Relaxed structures from a DFT study of Ru(CH2CHCHCH2)(PhEt) adsorbed on Ru(0001) precovered with 3.8 NH per nm²

They can include metastable forms and reference structures, such as a clean host or a free molecule. Learned potentials proposed many of the starting structures, and made any amorphous part.

A slab (C12H22N6Ru101), relaxed in rev-vdW-DF2 with the first 50 atoms held:
141
Lattice="13.5531 0 0 -6.7765 11.7373 0 0 0 27.5" pbc="T T F"
Ru 0 1.565 6
Ru 2.711 1.565 6
Ru 5.421 1.565 6
Ru 8.132 1.565 6
Ru 10.842 1.565 6
Ru -1.355 3.912 6
Ru 1.355 3.912 6
Ru 4.066 3.912 6
Ru 6.777 3.912 6
Ru 9.487 3.912 6
Ru -2.711 6.26 6
Ru 0 6.26 6
Ru 2.711 6.26 6
Ru 5.421 6.26 6
Ru 8.132 6.26 6
Ru -4.066 8.607 6
Ru -1.355 8.607 6
Ru 1.355 8.607 6
Ru 4.066 8.607 6
Ru 6.776 8.607 6
Ru -5.421 10.955 6
Ru -2.711 10.955 6
Ru 0 10.955 6
Ru 2.711 10.955 6
Ru 5.421 10.955 6
Ru 1.355 0.782 8.138
Ru 4.066 0.782 8.138
Ru 6.777 0.782 8.138
Ru 9.487 0.782 8.138
Ru 12.198 0.782 8.138
Ru 0 3.13 8.138
Ru 2.711 3.13 8.138
Ru 5.421 3.13 8.138
Ru 8.132 3.13 8.138
Ru 10.843 3.13 8.138
Ru -1.355 5.477 8.138
Ru 1.355 5.477 8.138
Ru 4.066 5.477 8.138
Ru 6.777 5.477 8.138
Ru 9.487 5.477 8.138
Ru -2.711 7.825 8.138
Ru 0 7.825 8.138
Ru 2.711 7.825 8.138
Ru 5.421 7.825 8.138
Ru 8.132 7.825 8.138
Ru -4.066 10.172 8.138
Ru -1.355 10.172 8.138
Ru 1.355 10.172 8.138
Ru 4.066 10.172 8.138
Ru 6.777 10.172 8.138
Ru 2.72 1.564 10.248
Ru -1.361 3.923 10.242
Ru 6.784 8.609 10.249
Ru 0.002 1.566 10.264
Ru 5.401 1.551 10.293
Ru 8.141 1.555 10.284
Ru 10.84 1.557 10.288
Ru 1.362 3.915 10.283
Ru 4.071 3.904 10.254
Ru 6.775 3.934 10.288
Ru 9.483 3.911 10.264
Ru -2.693 6.242 10.284
Ru -0.002 6.255 10.26
Ru 2.713 6.254 10.28
Ru 5.426 6.25 10.276
Ru 8.1 6.258 10.268
Ru -4.064 8.614 10.259
Ru -1.344 8.609 10.302
Ru 1.353 8.604 10.298
Ru 4.079 8.628 10.301
Ru 0.005 10.945 10.29
Ru 2.717 10.949 10.257
Ru 5.416 10.944 10.251
Ru -5.415 10.957 10.271
Ru -2.708 10.963 10.261
Ru 6.756 0.812 12.323
Ru 5.449 3.12 12.333
Ru 8.135 3.089 12.335
Ru 9.441 5.481 12.334
Ru -2.726 7.806 12.325
Ru 1.335 0.82 12.377
Ru 12.245 0.79 12.381
Ru 9.468 0.864 12.408
Ru -0.021 3.094 12.371
Ru 10.811 3.082 12.388
Ru 2.704 3.202 12.386
Ru 1.426 5.454 12.397
Ru 4.017 5.452 12.362
Ru 2.781 7.808 12.355
Ru 5.429 7.837 12.357
Ru 0.01 7.902 12.42
Ru 8.135 7.863 12.375
Ru -4.106 10.148 12.381
Ru -1.282 10.129 12.42
Ru 1.287 10.127 12.414
Ru 6.836 10.168 12.373
Ru 4.095 0.795 12.483
Ru 6.779 5.424 12.529
Ru -1.371 5.471 12.47
Ru 4.089 10.157 12.467
N 2.668 1.647 13.642
N 0.067 6.318 13.627
N -2.69 10.859 13.635
N 2.627 10.985 13.611
N -1.392 3.826 13.657
N 5.526 10.966 13.655
C 9.185 7.124 14.334
H 8.271 3.046 14.402
C 9.056 5.681 14.424
Ru 4.99 6.533 14.498
H -3.354 7.56 14.487
C 7.67 5.149 14.647
C 8.056 7.987 14.573
H 2.602 11.035 14.636
H 2.612 1.638 14.667
H 5.632 3.177 14.661
H -1.347 3.783 14.682
H 0.076 6.311 14.655
H -2.698 10.847 14.661
H 5.544 11.008 14.681
H 8.285 9.036 14.786
H 9.878 5.147 14.926
H 2.422 5.521 14.94
H 2.489 7.706 14.963
C 7.703 3.703 15.126
H 3.449 4.047 15.286
C 3.357 5.133 15.349
C 6.909 7.438 15.312
C 3.501 7.963 15.308
H 3.723 9.03 15.252
C 6.379 3.043 15.472
C 6.822 6.021 15.492
H 6.507 1.961 15.627
H 8.37 3.656 16.016
H 6.58 8.087 16.128
H 5.933 3.473 16.383
C 4.017 5.812 16.395
C 4.094 7.226 16.378
H 6.588 5.633 16.491
H 4.607 5.264 17.134
H 4.724 7.727 17.118

A slab (C12H22N6Ru101), relaxed in rev-vdW-DF2 with the first 50 atoms held:
141
Lattice="13.5531 0 0 -6.7765 11.7373 0 0 0 27.5" pbc="T T F"
Ru 0 1.565 6
Ru 2.711 1.565 6
Ru 5.421 1.565 6
Ru 8.132 1.565 6
Ru 10.842 1.565 6
Ru -1.355 3.912 6
Ru 1.355 3.912 6
Ru 4.066 3.912 6
Ru 6.777 3.912 6
Ru 9.487 3.912 6
Ru -2.711 6.26 6
Ru 0 6.26 6
Ru 2.711 6.26 6
Ru 5.421 6.26 6
Ru 8.132 6.26 6
Ru -4.066 8.607 6
Ru -1.355 8.607 6
Ru 1.355 8.607 6
Ru 4.066 8.607 6
Ru 6.776 8.607 6
Ru -5.421 10.955 6
Ru -2.711 10.955 6
Ru 0 10.955 6
Ru 2.711 10.955 6
Ru 5.421 10.955 6
Ru 1.355 0.782 8.138
Ru 4.066 0.782 8.138
Ru 6.777 0.782 8.138
Ru 9.487 0.782 8.138
Ru 12.198 0.782 8.138
Ru 0 3.13 8.138
Ru 2.711 3.13 8.138
Ru 5.421 3.13 8.138
Ru 8.132 3.13 8.138
Ru 10.843 3.13 8.138
Ru -1.355 5.477 8.138
Ru 1.355 5.477 8.138
Ru 4.066 5.477 8.138
Ru 6.777 5.477 8.138
Ru 9.487 5.477 8.138
Ru -2.711 7.825 8.138
Ru 0 7.825 8.138
Ru 2.711 7.825 8.138
Ru 5.421 7.825 8.138
Ru 8.132 7.825 8.138
Ru -4.066 10.172 8.138
Ru -1.355 10.172 8.138
Ru 1.355 10.172 8.138
Ru 4.066 10.172 8.138
Ru 6.777 10.172 8.138
Ru -1.362 8.617 10.241
Ru -5.43 10.955 10.246
Ru -0.001 1.564 10.275
Ru 2.71 1.574 10.263
Ru 5.433 1.572 10.298
Ru 8.125 1.566 10.293
Ru 10.859 1.587 10.299
Ru -1.36 3.898 10.253
Ru 1.357 3.907 10.275
Ru 4.067 3.923 10.261
Ru 6.779 3.903 10.292
Ru 9.492 3.904 10.256
Ru -2.715 6.251 10.291
Ru -0.001 6.259 10.261
Ru 2.724 6.262 10.251
Ru 5.399 6.251 10.302
Ru 8.14 6.259 10.28
Ru -4.071 8.606 10.269
Ru 1.36 8.612 10.278
Ru 4.065 8.604 10.262
Ru 6.781 8.617 10.273
Ru -2.7 10.931 10.303
Ru 5.43 10.948 10.278
Ru -0.008 10.951 10.256
Ru 2.706 10.95 10.26
Ru 4.05 0.768 12.332
Ru 9.533 0.775 12.322
Ru 6.758 5.527 12.333
Ru 5.466 7.845 12.348
Ru 8.131 7.785 12.334
Ru 12.193 0.737 12.37
Ru 1.363 0.808 12.393
Ru 6.788 0.856 12.415
Ru 0.063 3.122 12.387
Ru 2.665 3.108 12.382
Ru 5.494 3.088 12.42
Ru 8.059 3.087 12.416
Ru -1.31 5.481 12.38
Ru 1.335 5.513 12.371
Ru 9.46 5.57 12.415
Ru -2.747 7.78 12.39
Ru -0.019 7.785 12.364
Ru 2.691 7.887 12.385
Ru 1.441 10.148 12.391
Ru -4.12 10.159 12.374
Ru 4.044 10.16 12.359
Ru 6.759 10.159 12.373
Ru 10.863 3.108 12.471
Ru 4.097 5.495 12.493
Ru -1.346 10.166 12.461
N 4.085 3.817 13.636
N 9.405 3.942 13.609
N 2.662 6.337 13.644
N 0.092 11.012 13.626
N -1.256 3.919 13.657
N -1.381 8.519 13.653
C 2.627 0.126 14.293
H 3.6 0.692 14.364
C 1.44 0.873 14.617
H 9.384 3.983 14.635
C -4.081 10.442 14.585
Ru 5.422 10.741 14.551
H 4.082 3.809 14.662
H -1.247 3.976 14.682
H 2.595 6.329 14.669
H -1.311 8.467 14.677
H -3.088 10.002 14.723
H 0.122 11.004 14.653
H 1.562 1.946 14.789
H 9.742 0.224 14.879
H -4.466 7.823 14.915
H 2.788 9.793 14.892
H 3.835 8.319 15.179
C 10.728 0.462 15.304
H 10.971 1.527 15.268
C 3.735 9.401 15.275
C -5.156 9.804 15.269
C 0.385 0.228 15.391
H 6.591 7.626 15.43
C 8.602 8.388 15.737
C 7.302 10.578 15.746
H -0.105 0.903 16.097
C 7.367 7.628 16.212
H 7.629 6.582 16.429
C 4.375 10.031 16.372
C 4.45 11.444 16.408
H -4.193 8.414 16.547
H 6.858 10.21 16.673
H 6.937 8.058 17.13
H 4.917 9.448 17.122
H 11.823 0.18 17.193

A slab (C12H22N6Ru101), relaxed in rev-vdW-DF2 with the first 50 atoms held:
141
Lattice="13.5531 0 0 -6.7765 11.7373 0 0 0 27.5" pbc="T T F"
Ru 0 1.565 6
Ru 2.711 1.565 6
Ru 5.421 1.565 6
Ru 8.132 1.565 6
Ru 10.842 1.565 6
Ru -1.355 3.912 6
Ru 1.355 3.912 6
Ru 4.066 3.912 6
Ru 6.777 3.912 6
Ru 9.487 3.912 6
Ru -2.711 6.26 6
Ru 0 6.26 6
Ru 2.711 6.26 6
Ru 5.421 6.26 6
Ru 8.132 6.26 6
Ru -4.066 8.607 6
Ru -1.355 8.607 6
Ru 1.355 8.607 6
Ru 4.066 8.607 6
Ru 6.776 8.607 6
Ru -5.421 10.955 6
Ru -2.711 10.955 6
Ru 0 10.955 6
Ru 2.711 10.955 6
Ru 5.421 10.955 6
Ru 1.355 0.782 8.138
Ru 4.066 0.782 8.138
Ru 6.777 0.782 8.138
Ru 9.487 0.782 8.138
Ru 12.198 0.782 8.138
Ru 0 3.13 8.138
Ru 2.711 3.13 8.138
Ru 5.421 3.13 8.138
Ru 8.132 3.13 8.138
Ru 10.843 3.13 8.138
Ru -1.355 5.477 8.138
Ru 1.355 5.477 8.138
Ru 4.066 5.477 8.138
Ru 6.777 5.477 8.138
Ru 9.487 5.477 8.138
Ru -2.711 7.825 8.138
Ru 0 7.825 8.138
Ru 2.711 7.825 8.138
Ru 5.421 7.825 8.138
Ru 8.132 7.825 8.138
Ru -4.066 10.172 8.138
Ru -1.355 10.172 8.138
Ru 1.355 10.172 8.138
Ru 4.066 10.172 8.138
Ru 6.777 10.172 8.138
Ru 2.715 1.565 10.25
Ru -4.064 8.606 10.248
Ru 0.001 10.948 10.239
Ru 5.43 10.959 10.249
Ru -0.014 1.545 10.291
Ru 5.409 1.542 10.303
Ru 8.129 1.552 10.29
Ru 10.848 1.562 10.26
Ru -1.369 3.925 10.27
Ru 1.373 3.924 10.279
Ru 4.069 3.904 10.251
Ru 6.769 3.935 10.282
Ru 9.491 3.913 10.27
Ru -2.698 6.249 10.263
Ru 2.711 6.25 10.284
Ru 5.426 6.248 10.278
Ru 0.005 6.259 10.255
Ru 8.104 6.253 10.273
Ru -1.337 8.619 10.322
Ru 1.353 8.606 10.291
Ru 4.08 8.609 10.277
Ru 6.784 8.612 10.258
Ru -5.424 10.957 10.258
Ru -2.699 10.954 10.262
Ru 2.714 10.952 10.296
Ru -0.008 3.119 12.305
Ru 5.452 3.098 12.334
Ru 8.087 3.115 12.325
Ru 9.479 5.466 12.342
Ru -2.724 7.831 12.324
Ru 1.32 0.797 12.378
Ru 6.804 0.832 12.403
Ru 9.467 0.796 12.389
Ru 2.706 3.204 12.382
Ru 10.857 3.195 12.392
Ru -1.409 5.431 12.401
Ru 1.396 5.438 12.398
Ru 4.016 5.442 12.367
Ru 0.008 7.842 12.405
Ru 5.432 7.826 12.353
Ru 2.767 7.85 12.357
Ru 8.132 7.861 12.372
Ru 1.444 10.125 12.413
Ru 4.022 10.113 12.405
Ru -4.1 10.152 12.363
Ru 6.831 10.166 12.379
Ru 4.045 0.804 12.481
Ru 12.234 0.795 12.489
Ru 6.777 5.42 12.538
Ru -1.339 10.141 12.482
N 10.8 1.641 13.646
N 2.621 1.665 13.649
N -0.013 6.229 13.612
N 5.441 10.859 13.634
N 0.114 10.974 13.634
N -2.774 10.886 13.67
C 9.188 7.143 14.327
H 8.266 3.045 14.378
C 9.072 5.698 14.429
Ru 4.999 6.515 14.499
H -3.357 7.589 14.485
C 7.689 5.154 14.645
H -0.027 6.217 14.638
C 8.05 7.997 14.564
H 10.786 1.632 14.672
H 2.563 1.664 14.674
H 5.653 3.17 14.724
H 5.428 10.835 14.66
H -2.797 10.921 14.696
H 0.128 10.989 14.66
H 8.272 9.048 14.776
H 2.428 5.508 14.946
H 9.893 5.182 14.952
H 2.499 7.663 14.969
C 7.734 3.707 15.124
H 3.456 4.03 15.274
C 3.367 5.114 15.342
C 6.91 7.438 15.309
C 3.502 7.939 15.325
H 3.693 9.013 15.275
C 6.42 3.052 15.518
C 6.836 6.021 15.491
H 6.557 1.973 15.682
H 8.433 3.658 15.989
H 6.582 8.085 16.128
H 6.003 3.493 16.436
C 4.032 5.784 16.392
C 4.103 7.2 16.386
H 6.605 5.635 16.491
H 4.623 5.231 17.127
H 4.735 7.697 17.126

A slab (C12H22N6Ru101), relaxed in rev-vdW-DF2 with the first 50 atoms held:
141
Lattice="13.5531 0 0 -6.7765 11.7373 0 0 0 27.5" pbc="T T F"
Ru 0 1.565 6
Ru 2.711 1.565 6
Ru 5.421 1.565 6
Ru 8.132 1.565 6
Ru 10.842 1.565 6
Ru -1.355 3.912 6
Ru 1.355 3.912 6
Ru 4.066 3.912 6
Ru 6.777 3.912 6
Ru 9.487 3.912 6
Ru -2.711 6.26 6
Ru 0 6.26 6
Ru 2.711 6.26 6
Ru 5.421 6.26 6
Ru 8.132 6.26 6
Ru -4.066 8.607 6
Ru -1.355 8.607 6
Ru 1.355 8.607 6
Ru 4.066 8.607 6
Ru 6.776 8.607 6
Ru -5.421 10.955 6
Ru -2.711 10.955 6
Ru 0 10.955 6
Ru 2.711 10.955 6
Ru 5.421 10.955 6
Ru 1.355 0.782 8.138
Ru 4.066 0.782 8.138
Ru 6.777 0.782 8.138
Ru 9.487 0.782 8.138
Ru 12.198 0.782 8.138
Ru 0 3.13 8.138
Ru 2.711 3.13 8.138
Ru 5.421 3.13 8.138
Ru 8.132 3.13 8.138
Ru 10.843 3.13 8.138
Ru -1.355 5.477 8.138
Ru 1.355 5.477 8.138
Ru 4.066 5.477 8.138
Ru 6.777 5.477 8.138
Ru 9.487 5.477 8.138
Ru -2.711 7.825 8.138
Ru 0 7.825 8.138
Ru 2.711 7.825 8.138
Ru 5.421 7.825 8.138
Ru 8.132 7.825 8.138
Ru -4.066 10.172 8.138
Ru -1.355 10.172 8.138
Ru 1.355 10.172 8.138
Ru 4.066 10.172 8.138
Ru 6.777 10.172 8.138
Ru 2.706 1.564 10.236
Ru 6.782 3.914 10.246
Ru 0.004 6.262 10.246
Ru 2.712 6.26 10.246
Ru 2.715 10.947 10.244
Ru 0.023 1.568 10.297
Ru 5.416 1.568 10.272
Ru 8.145 1.569 10.286
Ru 10.838 1.553 10.261
Ru -1.356 3.923 10.272
Ru 1.354 3.917 10.266
Ru 4.065 3.906 10.276
Ru 9.486 3.902 10.299
Ru 8.127 6.234 10.268
Ru -2.715 6.264 10.267
Ru 5.432 6.254 10.29
Ru -4.053 8.602 10.272
Ru -1.361 8.609 10.262
Ru 1.384 8.607 10.316
Ru 4.075 8.618 10.258
Ru 6.785 8.606 10.269
Ru 0.01 10.941 10.27
Ru 5.414 10.948 10.293
Ru -5.408 10.959 10.263
Ru -2.717 10.955 10.28
Ru 6.727 0.749 12.32
Ru 12.214 0.8 12.325
Ru -1.314 5.514 12.327
Ru 0.005 7.859 12.333
Ru -1.336 10.209 12.322
Ru 4.162 0.778 12.416
Ru 9.492 0.867 12.399
Ru 10.813 3.047 12.352
Ru 2.719 3.124 12.367
Ru 5.405 3.127 12.374
Ru 8.181 3.067 12.411
Ru -0.028 3.158 12.359
Ru 4.051 5.435 12.38
Ru 9.531 5.441 12.427
Ru 1.328 5.45 12.388
Ru 6.736 5.527 12.422
Ru 5.504 7.808 12.403
Ru 8.145 7.782 12.374
Ru -4.041 10.153 12.393
Ru 1.3 10.159 12.404
Ru 6.77 10.161 12.373
Ru 1.335 0.802 12.483
Ru -2.633 7.831 12.456
Ru 2.719 7.795 12.484
Ru 4.107 10.181 12.471
N 2.788 1.607 13.646
N 6.776 3.87 13.608
N 2.655 11.028 13.615
N 2.68 6.153 13.671
N 4.166 8.583 13.672
N -5.449 10.902 13.651
Ru -1.591 4.163 14.423
C 8.578 6.395 14.417
H -0.111 7.788 14.457
C 8.782 7.816 14.471
C -3.387 8.29 14.495
H 6.727 3.853 14.633
H 2.626 11.021 14.642
H 2.825 1.606 14.673
C 9.676 5.469 14.672
H 7.579 6.036 14.688
H 2.693 6.129 14.698
C -2.267 7.389 14.666
H 4.165 8.556 14.698
H -5.423 10.904 14.679
H -3.241 9.337 14.78
H -1.168 10.078 14.904
H 8.014 8.427 14.958
H 9.342 4.539 15.143
C -2.576 5.999 15.103
H 11.826 1.552 15.23
H 0.263 2.337 15.229
C -0.945 7.919 15.209
H 1.119 3.953 15.277
H 10.083 2.098 15.395
C 0.178 3.414 15.413
C 11.139 2.36 15.497
C -0.919 9.356 15.706
H -0.622 7.236 16.018
H 0.089 9.62 16.058
H -2.382 5.904 16.187
C 11.507 3.354 16.439
C -0.735 3.902 16.404
H -1.629 9.506 16.535
H -0.504 4.78 17.013
H 10.747 3.847 17.051

A slab (C12H22N6Ru101), relaxed in rev-vdW-DF2 with the first 50 atoms held:
141
Lattice="13.5531 0 0 -6.7765 11.7373 0 0 0 27.5" pbc="T T F"
Ru 0 1.565 6
Ru 2.711 1.565 6
Ru 5.421 1.565 6
Ru 8.132 1.565 6
Ru 10.842 1.565 6
Ru -1.355 3.912 6
Ru 1.355 3.912 6
Ru 4.066 3.912 6
Ru 6.777 3.912 6
Ru 9.487 3.912 6
Ru -2.711 6.26 6
Ru 0 6.26 6
Ru 2.711 6.26 6
Ru 5.421 6.26 6
Ru 8.132 6.26 6
Ru -4.066 8.607 6
Ru -1.355 8.607 6
Ru 1.355 8.607 6
Ru 4.066 8.607 6
Ru 6.776 8.607 6
Ru -5.421 10.955 6
Ru -2.711 10.955 6
Ru 0 10.955 6
Ru 2.711 10.955 6
Ru 5.421 10.955 6
Ru 1.355 0.782 8.138
Ru 4.066 0.782 8.138
Ru 6.777 0.782 8.138
Ru 9.487 0.782 8.138
Ru 12.198 0.782 8.138
Ru 0 3.13 8.138
Ru 2.711 3.13 8.138
Ru 5.421 3.13 8.138
Ru 8.132 3.13 8.138
Ru 10.843 3.13 8.138
Ru -1.355 5.477 8.138
Ru 1.355 5.477 8.138
Ru 4.066 5.477 8.138
Ru 6.777 5.477 8.138
Ru 9.487 5.477 8.138
Ru -2.711 7.825 8.138
Ru 0 7.825 8.138
Ru 2.711 7.825 8.138
Ru 5.421 7.825 8.138
Ru 8.132 7.825 8.138
Ru -4.066 10.172 8.138
Ru -1.355 10.172 8.138
Ru 1.355 10.172 8.138
Ru 4.066 10.172 8.138
Ru 6.777 10.172 8.138
Ru 2.713 1.563 10.246
Ru 8.133 6.245 10.246
Ru -0.001 6.261 10.247
Ru 0 10.954 10.226
Ru 5.421 10.957 10.231
Ru -0.002 1.542 10.293
Ru 5.424 1.542 10.292
Ru 8.12 1.553 10.279
Ru 10.861 1.561 10.284
Ru -1.361 3.928 10.272
Ru 1.367 3.921 10.293
Ru 4.057 3.918 10.282
Ru 6.786 3.93 10.274
Ru 9.495 3.921 10.271
Ru -2.71 6.243 10.3
Ru 2.712 6.242 10.296
Ru 5.43 6.252 10.258
Ru -4.073 8.602 10.26
Ru -1.335 8.621 10.292
Ru 1.343 8.62 10.29
Ru 4.077 8.623 10.284
Ru 6.776 8.609 10.302
Ru 2.712 10.947 10.303
Ru -5.434 10.952 10.277
Ru -2.691 10.961 10.287
Ru 9.491 0.832 12.325
Ru -0.05 3.094 12.326
Ru 5.486 3.113 12.326
Ru 8.126 3.073 12.333
Ru 10.851 3.133 12.349
Ru -2.698 7.887 12.325
Ru 2.712 7.889 12.333
Ru -4.061 10.113 12.333
Ru 1.353 0.775 12.388
Ru 4.069 0.786 12.392
Ru 6.773 0.882 12.421
Ru 12.206 0.869 12.426
Ru 2.709 3.209 12.414
Ru -1.425 5.432 12.421
Ru 1.427 5.434 12.423
Ru 3.993 5.431 12.424
Ru 6.784 5.444 12.445
Ru 9.559 5.441 12.424
Ru 0.002 7.825 12.393
Ru 5.394 7.83 12.393
Ru 8.159 7.928 12.405
Ru -1.425 10.142 12.42
Ru 1.431 10.124 12.423
Ru 3.995 10.12 12.426
Ru 6.841 10.145 12.412
N 2.701 1.605 13.622
N 0.001 6.221 13.603
N 5.354 6.239 13.625
N 8.208 6.314 13.594
N 0.008 10.97 13.569
N 5.412 10.961 13.581
H 2.672 1.617 14.648
H 0.001 6.215 14.629
H 8.107 6.409 14.617
H 0 10.97 14.595
H 5.419 10.954 14.608
H 5.426 6.235 14.665
H 5.082 3.525 15.051
H 7.475 4.133 15.115
H 6.429 8.349 15.28
H 4.662 1.142 15.683
H 4.524 7.668 15.682
H 6.388 1.515 15.839
H 8.102 8.406 16.011
C 5.097 3.242 16.121
C 5.391 1.741 16.25
C 7.353 4.389 16.172
C 7.046 8.162 16.168
H 9.295 5.364 16.333
H 4.098 3.48 16.524
C 4.572 7.162 16.654
C 6.148 4.042 16.84
C 8.387 5.079 16.869
H 3.674 6.578 16.88
Ru 6.509 6.264 17.115
H 5.37 1.42 17.303
C 6.515 8.369 17.482
C 5.217 7.833 17.747
C 5.994 4.397 18.211
C 8.249 5.396 18.242
H 7.113 8.785 18.298
H 5.053 4.172 18.718
H 9.043 5.932 18.763
H 4.816 7.842 18.764
C 7.027 5.093 18.902
H 6.884 5.382 19.945
